Relaxed structures from a DFT study of Ta on Cu's site at the 1/2⟨110⟩ 60° dislocation in Cu (Fm-3m)

They can include metastable forms and reference structures, such as a clean host or a free molecule. Learned potentials proposed many of the starting structures, and made any amorphous part.

The defect in the dipole's cell (Cu629Ta), relaxed in PBEsol with the first 423 atoms held:
630
Lattice="38.3183 0 -0.6299 1.134 24.7042 0.6525 0 0 7.559" pbc="T T T"
Cu 37.302 9.267 -0.253
Cu 34.447 11.239 -0.177
Cu 25.798 4.902 -0.086
Cu 21.376 4.965 -0.121
Cu 16.905 5.121 -0.135
Cu 22.924 6.986 -0.073
Cu 27.272 6.958 -0.053
Cu 31.613 7.018 -0.056
Cu 18.603 7.118 -0.092
Cu 35.933 7.139 -0.117
Cu 33.022 9.123 -0.106
Cu 36.321 1.027 0.007
Cu 33.232 2.956 -0.027
Cu 37.722 3.107 0.033
Cu 30.205 4.933 -0.049
Cu 34.618 5.036 -0.019
Cu 24.434 9.028 -0.037
Cu 28.729 9.04 -0.048
Cu 20.152 9.137 -0.045
Cu 1.882 7.311 0.271
Cu 36.044 23.65 0.636
Cu 2.519 1.179 0.718
Cu 0.779 5.183 0.729
Cu 37.773 19.651 0.664
Cu 39.147 21.733 0.676
Cu 3.948 3.23 0.837
Cu 36.519 17.538 0.844
Cu 7.054 1.239 0.867
Cu 38.01 13.446 0.908
Cu 16.083 1.089 0.986
Cu 11.574 1.232 0.953
Cu 8.514 3.272 1.002
Cu 5.376 5.264 1.049
Cu 36.582 11.314 0.997
Cu 17.604 3.058 1.067
Cu 13.071 3.241 1.051
Cu 19.151 5.034 1.129
Cu 14.624 5.216 1.125
Cu 9.965 5.306 1.124
Cu 38.073 7.225 1.056
Cu 35.164 9.186 1.094
Cu 34.068 0.947 1.237
Cu 23.59 4.921 1.154
Cu 28.002 4.907 1.194
Cu 32.408 4.977 1.225
Cu 20.756 7.04 1.176
Cu 25.098 6.959 1.198
Cu 29.444 6.98 1.209
Cu 33.777 7.071 1.185
Cu 16.478 7.215 1.163
Cu 8.213 7.37 1.197
Cu 12.332 7.409 1.169
Cu 26.582 9.021 1.222
Cu 22.288 9.067 1.22
Cu 30.876 9.075 1.191
Cu 18.027 9.23 1.212
Cu 13.807 9.441 1.219
Cu 9.595 9.493 1.25
Cu 32.311 11.181 1.15
Cu 35.471 3.026 1.258
Cu 36.843 5.107 1.274
Cu 5.38 9.435 1.33
Cu 19.519 11.247 1.256
Cu 6.79 11.538 1.327
Cu 15.279 11.455 1.26
Cu 11.032 11.574 1.276
Cu 16.753 13.47 1.3
Cu 8.23 13.638 1.325
Cu 12.496 13.624 1.302
Cu 9.696 15.72 1.333
Cu 13.987 15.659 1.337
Cu 6.839 17.767 1.347
Cu 3.883 19.775 1.335
Cu 2.234 23.81 1.326
Cu 4.005 7.338 1.35
Cu 2.533 11.462 1.442
Cu 3.964 13.57 1.393
Cu 1.111 15.571 1.445
Cu 5.401 15.675 1.358
Cu 2.503 17.683 1.365
Cu 15.524 17.684 1.382
Cu 11.186 17.778 1.36
Cu 8.288 19.837 1.367
Cu 12.703 19.811 1.406
Cu 5.296 21.849 1.355
Cu 9.753 21.882 1.421
Cu 6.732 23.905 1.412
Cu 1.119 9.351 1.524
Cu 14.21 21.822 1.469
Cu 15.713 23.815 1.548
Cu 11.227 23.913 1.505
Cu 0.26 1.11 1.93
Cu 36.899 21.653 1.904
Cu 38.3 23.733 1.927
Cu 1.669 3.186 1.986
Cu 38.663 17.619 2.031
Cu 4.785 1.219 2.052
Cu 9.318 1.248 2.18
Cu 13.827 1.177 2.232
Cu 6.231 3.251 2.2
Cu 3.078 5.236 2.17
Cu 38.716 11.397 2.162
Cu 37.29 15.494 2.156
Cu 15.343 3.156 2.32
Cu 10.794 3.279 2.294
Cu 37.302 9.267 2.267
Cu 34.447 11.239 2.343
Cu 35.876 13.363 2.262
Cu 25.798 4.902 2.434
Cu 21.376 4.965 2.399
Cu 16.905 5.121 2.384
Cu 7.662 5.286 2.365
Cu 12.299 5.29 2.387
Cu 22.924 6.986 2.447
Cu 18.603 7.118 2.427
Cu 35.933 7.139 2.403
Cu 14.389 7.326 2.424
Cu 10.282 7.41 2.438
Cu 33.022 9.123 2.414
Cu 36.321 1.027 2.526
Cu 33.232 2.956 2.492
Cu 30.205 4.933 2.47
Cu 34.618 5.036 2.501
Cu 27.272 6.958 2.466
Cu 31.613 7.018 2.463
Cu 6.117 7.343 2.503
Cu 24.434 9.028 2.483
Cu 28.729 9.04 2.472
Cu 20.152 9.137 2.475
Cu 15.915 9.339 2.473
Cu 7.49 9.461 2.54
Cu 11.7 9.499 2.49
Cu 17.398 11.351 2.517
Cu 13.156 11.537 2.525
Cu 37.722 3.107 2.552
Cu 4.665 11.505 2.634
Cu 8.911 11.566 2.556
Cu 6.098 13.609 2.611
Cu 10.362 13.648 2.569
Cu 14.627 13.561 2.56
Cu 16.121 15.583 2.602
Cu 7.548 15.706 2.6
Cu 11.843 15.705 2.593
Cu 4.669 17.732 2.61
Cu 13.359 17.744 2.632
Cu 9.011 17.784 2.611
Cu 1.675 19.72 2.579
Cu 6.086 19.815 2.609
Cu 10.493 19.836 2.647
Cu 3.066 21.799 2.589
Cu 7.524 21.876 2.647
Cu 4.482 23.87 2.623
Cu 3.256 9.406 2.669
Cu 1.828 13.517 2.715
Cu 3.254 15.63 2.651
Cu 14.919 19.76 2.68
Cu 16.449 21.751 2.742
Cu 11.98 21.866 2.709
Cu 8.982 23.918 2.724
Cu 1.882 7.311 2.79
Cu 13.468 23.881 2.791
Cu 2.519 1.179 3.238
Cu 0.779 5.183 3.249
Cu 37.773 19.651 3.183
Cu 39.147 21.733 3.195
Cu 36.044 23.65 3.156
Cu 7.054 1.239 3.387
Cu 3.948 3.23 3.357
Cu 38.01 13.446 3.427
Cu 36.519 17.538 3.364
Cu 16.083 1.089 3.505
Cu 11.574 1.232 3.472
Cu 8.514 3.272 3.521
Cu 36.582 11.314 3.517
Cu 17.604 3.058 3.587
Cu 13.071 3.241 3.571
Cu 19.151 5.034 3.649
Cu 14.624 5.216 3.644
Cu 5.376 5.264 3.569
Cu 9.965 5.306 3.644
Cu 38.073 7.225 3.576
Cu 35.164 9.186 3.614
Cu 23.59 4.921 3.674
Cu 28.002 4.907 3.713
Cu 32.408 4.977 3.744
Cu 20.756 7.04 3.696
Cu 25.098 6.959 3.718
Cu 29.444 6.98 3.729
Cu 33.777 7.071 3.705
Cu 16.478 7.215 3.683
Cu 8.213 7.37 3.717
Cu 12.332 7.409 3.689
Cu 26.582 9.021 3.741
Cu 22.288 9.067 3.739
Cu 30.876 9.075 3.711
Cu 18.027 9.23 3.732
Cu 13.807 9.441 3.739
Cu 32.311 11.181 3.669
Cu 34.068 0.947 3.757
Cu 35.471 3.026 3.777
Cu 36.843 5.107 3.793
Cu 5.38 9.435 3.849
Cu 9.595 9.493 3.769
Cu 19.519 11.247 3.776
Cu 6.79 11.538 3.847
Cu 15.279 11.455 3.779
Cu 11.032 11.574 3.796
Cu 16.753 13.47 3.819
Cu 8.23 13.638 3.844
Cu 12.496 13.624 3.822
Cu 2.234 23.81 3.846
Cu 4.005 7.338 3.87
Cu 3.964 13.57 3.913
Cu 5.401 15.675 3.878
Cu 9.696 15.72 3.853
Cu 13.987 15.659 3.857
Cu 2.503 17.683 3.885
Cu 15.524 17.684 3.902
Cu 6.839 17.767 3.866
Cu 11.186 17.778 3.88
Cu 3.883 19.775 3.854
Cu 8.288 19.837 3.887
Cu 12.703 19.811 3.925
Cu 5.296 21.849 3.875
Cu 9.753 21.882 3.941
Cu 6.732 23.905 3.932
Cu 1.119 9.351 4.043
Cu 2.533 11.462 3.961
Cu 1.111 15.571 3.965
Cu 14.21 21.822 3.989
Cu 11.227 23.913 4.024
Cu 15.713 23.815 4.068
Cu 0.26 1.11 4.449
Cu 36.899 21.653 4.424
Cu 38.3 23.733 4.447
Cu 1.669 3.186 4.505
Cu 38.663 17.619 4.55
Cu 4.785 1.219 4.571
Cu 9.318 1.248 4.7
Cu 6.231 3.251 4.719
Cu 3.078 5.236 4.69
Cu 38.716 11.397 4.681
Cu 37.29 15.494 4.676
Cu 13.827 1.177 4.751
Cu 15.343 3.156 4.84
Cu 10.794 3.279 4.814
Cu 37.302 9.267 4.786
Cu 35.876 13.363 4.781
Cu 21.376 4.965 4.919
Cu 16.905 5.121 4.904
Cu 7.662 5.286 4.885
Cu 12.299 5.29 4.907
Cu 18.603 7.118 4.947
Cu 35.933 7.139 4.922
Cu 14.389 7.326 4.943
Cu 33.022 9.123 4.934
Cu 34.447 11.239 4.862
Cu 36.321 1.027 5.046
Cu 33.232 2.956 5.012
Cu 25.798 4.902 4.953
Cu 30.205 4.933 4.99
Cu 34.618 5.036 5.02
Cu 22.924 6.986 4.966
Cu 27.272 6.958 4.986
Cu 31.613 7.018 4.983
Cu 6.117 7.343 5.022
Cu 10.282 7.41 4.958
Cu 24.434 9.028 5.003
Cu 28.729 9.04 4.992
Cu 20.152 9.137 4.994
Cu 15.915 9.339 4.992
Cu 11.7 9.499 5.01
Cu 17.398 11.351 5.037
Cu 13.156 11.537 5.045
Cu 37.722 3.107 5.072
Cu 7.49 9.461 5.06
Cu 8.911 11.566 5.076
Cu 6.098 13.609 5.131
Cu 10.362 13.648 5.089
Cu 14.627 13.561 5.08
Cu 16.121 15.583 5.122
Cu 7.548 15.706 5.12
Cu 11.843 15.705 5.113
Cu 4.669 17.732 5.129
Cu 9.011 17.784 5.13
Cu 1.675 19.72 5.099
Cu 6.086 19.815 5.129
Cu 3.066 21.799 5.109
Cu 4.482 23.87 5.142
Cu 3.256 9.406 5.188
Cu 4.665 11.505 5.153
Cu 1.828 13.517 5.234
Cu 3.254 15.63 5.17
Cu 13.359 17.744 5.151
Cu 10.493 19.836 5.167
Cu 14.919 19.76 5.199
Cu 7.524 21.876 5.167
Cu 11.98 21.866 5.229
Cu 8.982 23.918 5.244
Cu 1.882 7.311 5.31
Cu 16.449 21.751 5.262
Cu 13.468 23.881 5.311
Cu 37.773 19.651 5.703
Cu 39.147 21.733 5.715
Cu 36.044 23.65 5.675
Cu 2.519 1.179 5.758
Cu 0.779 5.183 5.768
Cu 7.054 1.239 5.907
Cu 3.948 3.23 5.877
Cu 38.01 13.446 5.947
Cu 36.519 17.538 5.883
Cu 16.083 1.089 6.025
Cu 11.574 1.232 5.992
Cu 8.514 3.272 6.041
Cu 36.582 11.314 6.036
Cu 17.604 3.058 6.107
Cu 13.071 3.241 6.09
Cu 5.376 5.264 6.088
Cu 38.073 7.225 6.096
Cu 35.164 9.186 6.133
Cu 23.59 4.921 6.194
Cu 28.002 4.907 6.233
Cu 19.151 5.034 6.168
Cu 14.624 5.216 6.164
Cu 9.965 5.306 6.164
Cu 20.756 7.04 6.215
Cu 25.098 6.959 6.237
Cu 29.444 6.98 6.249
Cu 33.777 7.071 6.224
Cu 16.478 7.215 6.202
Cu 8.213 7.37 6.236
Cu 12.332 7.409 6.209
Cu 30.876 9.075 6.231
Cu 32.311 11.181 6.189
Cu 34.068 0.947 6.277
Cu 35.471 3.026 6.297
Cu 32.408 4.977 6.264
Cu 36.843 5.107 6.313
Cu 26.582 9.021 6.261
Cu 22.288 9.067 6.259
Cu 18.027 9.23 6.251
Cu 13.807 9.441 6.258
Cu 9.595 9.493 6.289
Cu 19.519 11.247 6.296
Cu 15.279 11.455 6.299
Cu 11.032 11.574 6.316
Cu 16.753 13.47 6.339
Cu 12.496 13.624 6.342
Cu 4.005 7.338 6.389
Cu 5.38 9.435 6.369
Cu 6.79 11.538 6.367
Cu 3.964 13.57 6.433
Cu 8.23 13.638 6.364
Cu 5.401 15.675 6.397
Cu 9.696 15.72 6.373
Cu 13.987 15.659 6.377
Cu 2.503 17.683 6.404
Cu 15.524 17.684 6.422
Cu 6.839 17.767 6.386
Cu 11.186 17.778 6.4
Cu 3.883 19.775 6.374
Cu 8.288 19.837 6.406
Cu 12.703 19.811 6.445
Cu 5.296 21.849 6.395
Cu 2.234 23.81 6.365
Cu 2.533 11.462 6.481
Cu 1.111 15.571 6.484
Cu 14.21 21.822 6.509
Cu 9.753 21.882 6.461
Cu 6.732 23.905 6.452
Cu 11.227 23.913 6.544
Cu 1.119 9.351 6.563
Cu 15.713 23.815 6.588
Cu 36.899 21.653 6.944
Cu 0.26 1.11 6.969
Cu 1.669 3.186 7.025
Cu 38.3 23.733 6.966
Cu 4.785 1.219 7.091
Cu 38.663 17.619 7.07
Cu 9.318 1.248 7.22
Cu 6.231 3.251 7.239
Cu 3.078 5.236 7.209
Cu 38.716 11.397 7.201
Cu 37.29 15.494 7.196
Cu 13.827 1.177 7.271
Cu 10.794 3.279 7.334
Cu 35.876 13.363 7.301
Cu 15.343 3.156 7.359
Cu 7.662 5.286 7.405
Cu 12.299 5.29 7.426
Cu 6.117 7.343 7.542
Cu 14.389 7.326 7.463
Cu 10.282 7.41 7.478
Cu 15.915 9.339 7.512
Cu 11.7 9.499 7.53
Cu 7.49 9.461 7.58
Cu 17.398 11.351 7.556
Cu 13.156 11.537 7.565
Cu 8.911 11.566 7.595
Cu 10.362 13.648 7.61
Cu 14.627 13.561 7.599
Cu 16.121 15.583 7.641
Cu 7.548 15.706 7.64
Cu 11.843 15.705 7.633
Cu 4.669 17.732 7.649
Cu 1.675 19.72 7.619
Cu 6.086 19.815 7.648
Cu 3.066 21.799 7.628
Cu 3.256 9.406 7.708
Cu 4.665 11.505 7.673
Cu 6.098 13.609 7.651
Cu 3.254 15.63 7.69
Cu 13.359 17.744 7.671
Cu 9.011 17.784 7.651
Cu 10.493 19.836 7.686
Cu 14.919 19.76 7.72
Cu 7.524 21.876 7.688
Cu 11.98 21.866 7.75
Cu 4.482 23.87 7.662
Cu 1.828 13.517 7.754
Cu 16.449 21.751 7.781
Cu 8.982 23.918 7.763
Cu 13.468 23.881 7.83
Cu 18.334 0.997 -0.263
Cu 27.319 0.823 -0.153
Cu 22.827 0.858 -0.23
Cu 19.849 2.975 -0.185
Cu 31.819 0.885 -0.055
Cu 24.316 2.873 -0.145
Cu 28.772 2.868 -0.082
Cu 30.179 11.137 -0.063
Cu 31.612 13.242 -0.092
Cu 25.911 11.078 -0.015
Cu 21.642 11.162 -0.004
Cu 27.368 13.148 -0.005
Cu 23.11 13.187 0.029
Cu 28.79 15.266 0.008
Cu 30.166 17.394 0.027
Cu 24.569 15.206 0.061
Cu 20.362 15.386 0.083
Cu 26.013 17.21 0.143
Cu 21.898 17.406 0.127
Cu 23.925 19.459 0.191
Cu 28.67 19.461 0.207
Cu 25.48 21.487 0.287
Cu 22.462 23.561 0.325
Cu 33.244 19.517 0.441
Cu 30.085 21.501 0.388
Cu 26.981 23.501 0.393
Cu 31.521 23.533 0.53
Cu 34.639 21.574 0.592
Cu 20.582 0.917 1.008
Cu 35.157 15.408 1.003
Cu 25.07 0.825 1.062
Cu 22.084 2.916 1.087
Cu 26.544 2.856 1.144
Cu 33.743 13.292 1.094
Cu 29.563 0.837 1.16
Cu 30.999 2.899 1.209
Cu 28.048 11.092 1.225
Cu 29.488 13.201 1.222
Cu 30.898 15.31 1.209
Cu 32.272 17.404 1.161
Cu 23.774 11.103 1.253
Cu 25.239 13.142 1.276
Cu 20.992 13.27 1.296
Cu 26.693 15.181 1.313
Cu 22.467 15.29 1.335
Cu 18.248 15.488 1.345
Cu 28.072 17.37 1.348
Cu 23.953 17.319 1.382
Cu 19.805 17.505 1.393
Cu 21.626 19.515 1.438
Cu 17.135 19.685 1.428
Cu 26.292 19.408 1.464
Cu 30.947 19.484 1.54
Cu 23.195 21.506 1.511
Cu 18.688 21.665 1.491
Cu 27.767 21.452 1.57
Cu 24.708 23.522 1.617
Cu 20.208 23.64 1.572
Cu 29.235 23.493 1.712
Cu 32.361 21.519 1.757
Cu 35.536 19.577 1.855
Cu 33.783 23.578 1.854
Cu 34.394 17.448 2.238
Cu 22.818 0.877 2.285
Cu 18.334 0.998 2.257
Cu 19.849 2.975 2.335
Cu 27.314 0.817 2.366
Cu 24.317 2.87 2.374
Cu 28.771 2.867 2.438
Cu 31.612 13.244 2.427
Cu 33.023 15.345 2.379
Cu 31.815 0.881 2.464
Cu 25.911 11.081 2.504
Cu 30.18 11.133 2.456
Cu 21.643 11.162 2.515
Cu 27.373 13.138 2.516
Cu 23.113 13.19 2.549
Cu 28.791 15.282 2.525
Cu 18.874 13.367 2.559
Cu 24.576 15.22 2.58
Cu 20.361 15.385 2.603
Cu 26.005 17.273 2.626
Cu 21.897 17.408 2.65
Cu 30.165 17.4 2.55
Cu 17.676 17.599 2.65
Cu 23.938 19.446 2.687
Cu 28.645 19.453 2.722
Cu 19.362 19.599 2.693
Cu 25.469 21.458 2.787
Cu 20.935 21.576 2.758
Cu 22.456 23.567 2.844
Cu 17.958 23.73 2.822
Cu 30.062 21.486 2.907
Cu 26.97 23.48 2.913
Cu 33.257 19.517 2.958
Cu 31.512 23.525 3.048
Cu 34.639 21.575 3.112
Cu 20.581 0.917 3.529
Cu 35.157 15.408 3.522
Cu 25.07 0.827 3.581
Cu 22.085 2.913 3.612
Cu 33.743 13.292 3.613
Cu 29.562 0.837 3.678
Cu 26.544 2.857 3.663
Cu 30.999 2.9 3.726
Cu 28.049 11.092 3.749
Cu 29.489 13.201 3.737
Cu 30.901 15.31 3.728
Cu 32.278 17.402 3.68
Cu 23.774 11.103 3.773
Cu 25.24 13.144 3.796
Cu 20.993 13.27 3.816
Cu 26.692 15.195 3.808
Cu 22.469 15.291 3.855
Cu 18.248 15.487 3.865
Cu 23.954 17.321 3.901
Cu 28.074 17.368 3.865
Cu 19.805 17.505 3.911
Cu 26.285 19.396 3.917
Cu 21.629 19.515 3.948
Cu 30.958 19.481 4.046
Cu 17.136 19.685 3.951
Cu 23.193 21.512 4.02
Cu 18.688 21.665 4.012
Cu 27.756 21.439 4.098
Cu 24.701 23.539 4.113
Cu 20.208 23.639 4.093
Cu 29.233 23.49 4.23
Cu 32.363 21.518 4.273
Cu 35.531 19.577 4.376
Cu 33.785 23.578 4.373
Cu 22.826 0.86 4.808
Cu 18.335 0.997 4.776
Cu 34.396 17.447 4.76
Cu 27.315 0.823 4.884
Cu 24.316 2.873 4.893
Cu 19.849 2.975 4.855
Cu 31.612 13.243 4.948
Cu 33.025 15.343 4.9
Cu 31.819 0.884 4.983
Cu 28.771 2.868 4.957
Cu 25.911 11.079 5.023
Cu 30.179 11.138 4.975
Cu 21.643 11.162 5.035
Cu 27.368 13.152 5.032
Cu 28.792 15.266 5.04
Cu 23.111 13.188 5.069
Cu 18.874 13.367 5.079
Cu 24.57 15.209 5.1
Cu 20.361 15.385 5.122
Cu 26.014 17.228 5.115
Cu 30.172 17.392 5.068
Cu 21.897 17.406 5.173
Cu 17.677 17.599 5.168
Cu 23.93 19.465 5.186
Cu 28.687 19.453 5.239
Cu 19.376 19.6 5.213
Cu 25.464 21.511 5.279
Cu 20.94 21.575 5.279
Cu 17.96 23.729 5.342
Cu 30.09 21.498 5.424
Cu 26.976 23.503 5.43
Cu 22.461 23.562 5.367
Cu 33.247 19.516 5.478
Cu 34.639 21.574 5.631
Cu 31.523 23.531 5.566
Cu 20.581 0.917 6.048
Cu 35.158 15.408 6.042
Cu 25.071 0.832 6.103
Cu 22.086 2.909 6.13
Cu 33.743 13.292 6.133
Cu 29.579 0.854 6.198
Cu 26.545 2.858 6.184
Cu 31.005 2.907 6.247
Cu 30.896 15.308 6.249
Cu 32.278 17.4 6.201
Cu 23.775 11.104 6.292
Cu 28.047 11.097 6.265
Cu 25.24 13.14 6.315
Cu 29.486 13.2 6.259
Cu 20.991 13.27 6.336
Cu 26.688 15.195 6.338
Cu 22.47 15.296 6.374
Cu 18.248 15.488 6.384
Cu 23.981 17.349 6.421
Cu 28.077 17.342 6.381
Cu 19.803 17.504 6.432
Ta 26.297 19.403 6.47
Cu 21.642 19.515 6.472
Cu 17.139 19.685 6.469
Cu 23.209 21.503 6.546
Cu 18.687 21.665 6.531
Cu 30.956 19.482 6.576
Cu 27.821 21.51 6.614
Cu 24.715 23.522 6.649
Cu 20.21 23.639 6.612
Cu 32.366 21.521 6.795
Cu 29.27 23.528 6.752
Cu 35.529 19.577 6.896
Cu 33.785 23.579 6.893
Cu 34.395 17.447 7.28
Cu 33.024 15.343 7.419
Cu 18.874 13.368 7.599
Cu 17.677 17.6 7.69
Cu 19.375 19.6 7.731
Cu 20.942 21.575 7.796
Cu 17.96 23.73 7.861
